Relaxed structures: SrIn2N2

One point defect at a time was put into SrIn2N2: Sr vacancy; In-on-Sr antisite; In vacancy. The perfect cell has 40 atoms. Its lattice was held, and the atoms relaxed.

SrIn2N2 (P63/mmc), relaxed in r2SCAN+D3(BJ):
{"group": "P6_3/mmc", "cell": {"a": 3.494, "c": 16.42}, "sites": [["In", "4f", "1/3", "2/3", 0.1654], ["N", "4f", "1/3", "2/3", 0.6019], ["Sr", "2a", 0, 0, 0]]}

A neutral Sr vacancy in SrIn2N2 (P63/mmc), 40-atom cell, spin-polarized, relaxed in r2SCAN:
{"group": "P-3m1", "cell": {"a": 7.019, "c": 16.484}, "sites": [["In", "2d", "1/3", "2/3", 0.6629], ["In", "2d", "1/3", "2/3", 0.8316], ["In", "6i", 0.1632, 0.3263, 0.1608], ["In", "6i", 0.1675, 0.3349, 0.3329], ["N", "2d", "1/3", "2/3", 0.1015], ["N", "2d", "1/3", "2/3", 0.3984], ["N", "6i", 0.1664, 0.3328, 0.6019], ["N", "6i", 0.1717, 0.3435, 0.8913], ["Sr", "1b", 0, 0, 0.5], ["Sr", "3e", 0, 0.5, 0], ["Sr", "3f", 0, 0.5, 0.5]]}

A neutral Sr vacancy in SrIn2N2 (P63/mmc), 40-atom cell, spin-polarized, relaxed in PBEsol:
{"group": "P-3m1", "cell": {"a": 6.982, "c": 16.34}, "sites": [["In", "2d", "1/3", "2/3", 0.663], ["In", "2d", "1/3", "2/3", 0.8315], ["In", "6i", 0.1631, 0.3263, 0.1607], ["In", "6i", 0.1674, 0.3349, 0.333], ["N", "2d", "1/3", "2/3", 0.1009], ["N", "2d", "1/3", "2/3", 0.3991], ["N", "6i", 0.1663, 0.3326, 0.6013], ["N", "6i", 0.1717, 0.3434, 0.8922], ["Sr", "1b", 0, 0, 0.5], ["Sr", "3e", 0, 0.5, 0], ["Sr", "3f", 0, 0.5, 0.5]]}

A neutral Sr vacancy in SrIn2N2 (P63/mmc), 40-atom cell, spin-polarized, relaxed in r2SCAN+D3(BJ):
{"group": "P-3m1", "cell": {"a": 6.987, "c": 16.42}, "sites": [["In", "2d", "1/3", "2/3", 0.6632], ["In", "2d", "1/3", "2/3", 0.8315], ["In", "6i", 0.1632, 0.3264, 0.1609], ["In", "6i", 0.1674, 0.3349, 0.3326], ["N", "2d", "1/3", "2/3", 0.1016], ["N", "2d", "1/3", "2/3", 0.3984], ["N", "6i", 0.1664, 0.3327, 0.602], ["N", "6i", 0.1716, 0.3432, 0.8917], ["Sr", "1b", 0, 0, 0.5], ["Sr", "3e", 0, 0.5, 0], ["Sr", "3f", 0, 0.5, 0.5]]}

A neutral In-on-Sr antisite in SrIn2N2 (P63/mmc), 40-atom cell, relaxed in r2SCAN:
{"group": "P-3m1", "cell": {"a": 7.019, "c": 16.484}, "sites": [["In", "1a", 0, 0, 0], ["In", "2d", "1/3", "2/3", 0.6649], ["In", "2d", "1/3", "2/3", 0.8372], ["In", "6i", 0.1663, 0.3326, 0.1643], ["In", "6i", 0.1669, 0.3338, 0.3345], ["N", "2d", "1/3", "2/3", 0.1016], ["N", "2d", "1/3", "2/3", 0.398], ["N", "6i", 0.1606, 0.3213, 0.9014], ["N", "6i", 0.1667, 0.3334, 0.6024], ["Sr", "1b", 0, 0, 0.5], ["Sr", "3e", 0, 0.5, 0], ["Sr", "3f", 0, 0.5, 0.5]]}

A neutral In-on-Sr antisite in SrIn2N2 (P63/mmc), 40-atom cell, relaxed in PBEsol:
{"group": "P-3m1", "cell": {"a": 6.982, "c": 16.34}, "sites": [["In", "1a", 0, 0, 0], ["In", "2d", "1/3", "2/3", 0.6648], ["In", "2d", "1/3", "2/3", 0.8372], ["In", "6i", 0.1664, 0.3328, 0.1645], ["In", "6i", 0.167, 0.334, 0.3347], ["N", "2d", "1/3", "2/3", 0.1009], ["N", "2d", "1/3", "2/3", 0.3989], ["N", "6i", 0.1606, 0.3213, 0.9019], ["N", "6i", 0.1667, 0.3334, 0.6016], ["Sr", "1b", 0, 0, 0.5], ["Sr", "3e", 0, 0.5, 0], ["Sr", "3f", 0, 0.5, 0.5]]}

A neutral In-on-Sr antisite in SrIn2N2 (P63/mmc), 40-atom cell, relaxed in r2SCAN+D3(BJ):
{"group": "P-3m1", "cell": {"a": 6.987, "c": 16.42}, "sites": [["In", "1a", 0, 0, 0], ["In", "2d", "1/3", "2/3", 0.6652], ["In", "2d", "1/3", "2/3", 0.8372], ["In", "6i", 0.1663, 0.3327, 0.1645], ["In", "6i", 0.1669, 0.3338, 0.3344], ["N", "2d", "1/3", "2/3", 0.1016], ["N", "2d", "1/3", "2/3", 0.3981], ["N", "6i", 0.1606, 0.3213, 0.9015], ["N", "6i", 0.1667, 0.3334, 0.6023], ["Sr", "1b", 0, 0, 0.5], ["Sr", "3e", 0, 0.5, 0], ["Sr", "3f", 0, 0.5, 0.5]]}

A neutral In vacancy in SrIn2N2 (P63/mmc), 40-atom cell, spin-polarized, relaxed in r2SCAN:
{"group": "P3m1", "cell": {"a": 7.019, "c": 16.484}, "sites": [["In", "1a", 0, 0, 0.3488], ["In", "1c", "2/3", "1/3", 0.6676], ["In", "1c", "2/3", "1/3", 0.8376], ["In", "3d", 0.0063, 0.5032, 0.1622], ["In", "3d", 0.1654, 0.3307, 0.8359], ["In", "3d", 0.167, 0.334, 0.6662], ["In", "3d", 0.5039, 0.0078, 0.331], ["N", "1a", 0, 0, 0.6004], ["N", "1a", 0, 0, 0.8979], ["N", "1c", "2/3", "1/3", 0.1032], ["N", "1c", "2/3", "1/3", 0.3995], ["N", "3d", 0.0018, 0.5009, 0.6003], ["N", "3d", 0.1661, 0.3322, 0.3947], ["N", "3d", 0.1779, 0.3558, 0.0983], ["N", "3d", 0.5009, 0.0018, 0.896], ["Sr", "1b", "1/3", "2/3", 0.4981], ["Sr", "1b", "1/3", "2/3", 0.9929], ["Sr", "3d", 0.3266, 0.1633, 0.0074], ["Sr", "3d", 0.3384, 0.1692, 0.5041]]}

A neutral In vacancy in SrIn2N2 (P63/mmc), 40-atom cell, spin-polarized, relaxed in PBEsol:
{"group": "P3m1", "cell": {"a": 6.982, "c": 16.34}, "sites": [["In", "1a", 0, 0, 0.3482], ["In", "1c", "2/3", "1/3", 0.6674], ["In", "1c", "2/3", "1/3", 0.8377], ["In", "3d", 0.0066, 0.5033, 0.1621], ["In", "3d", 0.1654, 0.3307, 0.8361], ["In", "3d", 0.167, 0.334, 0.6661], ["In", "3d", 0.5039, 0.0079, 0.3311], ["N", "1a", 0, 0, 0.5998], ["N", "1a", 0, 0, 0.8986], ["N", "1c", "2/3", "1/3", 0.1026], ["N", "1c", "2/3", "1/3", 0.4004], ["N", "3d", 0.0019, 0.501, 0.5996], ["N", "3d", 0.1662, 0.3324, 0.3952], ["N", "3d", 0.177, 0.3539, 0.0978], ["N", "3d", 0.5009, 0.0018, 0.8968], ["Sr", "1b", "1/3", "2/3", 0.4977], ["Sr", "1b", "1/3", "2/3", 0.9935], ["Sr", "3d", 0.3266, 0.1633, 0.0075], ["Sr", "3d", 0.3382, 0.1691, 0.504]]}

A neutral In vacancy in SrIn2N2 (P63/mmc), 40-atom cell, spin-polarized, relaxed in r2SCAN+D3(BJ):
{"group": "P3m1", "cell": {"a": 6.987, "c": 16.42}, "sites": [["In", "1a", 0, 0, 0.3473], ["In", "1c", "2/3", "1/3", 0.6676], ["In", "1c", "2/3", "1/3", 0.8374], ["In", "3d", 0.0058, 0.5029, 0.1626], ["In", "3d", 0.1654, 0.3308, 0.8358], ["In", "3d", 0.167, 0.3339, 0.6663], ["In", "3d", 0.5039, 0.0077, 0.331], ["N", "1a", 0, 0, 0.6005], ["N", "1a", 0, 0, 0.8979], ["N", "1c", "2/3", "1/3", 0.1032], ["N", "1c", "2/3", "1/3", 0.3997], ["N", "3d", 0.0018, 0.5009, 0.6003], ["N", "3d", 0.166, 0.3321, 0.3946], ["N", "3d", 0.1773, 0.3546, 0.0988], ["N", "3d", 0.5009, 0.0018, 0.8962], ["Sr", "1b", "1/3", "2/3", 0.498], ["Sr", "1b", "1/3", "2/3", 0.9933], ["Sr", "3d", 0.3266, 0.1633, 0.0073], ["Sr", "3d", 0.338, 0.169, 0.5038]]}
